Relaxed crystal structures

Ba2ErV3O11 (P21/c), relaxed in r2SCAN+U:
{"group": "P2_1/c", "cell": {"a": 12.32, "b": 7.646, "c": 11.138, "beta": 104.2}, "sites": [["Ba", "4e", 0.0534, 0.2442, 0.3921], ["Ba", "4e", 0.2753, 0.7254, 0.9474], ["Er", "4e", 0.4873, 0.0112, 0.2195], ["V", "4e", 0.1814, 0.0161, 0.1761], ["V", "4e", 0.1928, 0.0219, 0.679], ["V", "4e", 0.4082, 0.244, 0.9811], ["O", "4e", 0.1068, 0.5611, 0.7716], ["O", "4e", 0.1206, 0.5625, 0.0445], ["O", "4e", 0.1221, 0.5595, 0.5355], ["O", "4e", 0.134, 0.554, 0.2875], ["O", "4e", 0.1645, 0.2518, 0.6686], ["O", "4e", 0.2879, 0.1472, 0.4493], ["O", "4e", 0.3149, 0.559, 0.725], ["O", "4e", 0.3296, 0.5421, 0.2105], ["O", "4e", 0.3881, 0.0293, 1.0092], ["O", "4e", 0.4796, 0.2342, 0.3623], ["O", "4e", 0.4935, 0.1977, 0.6241]]}
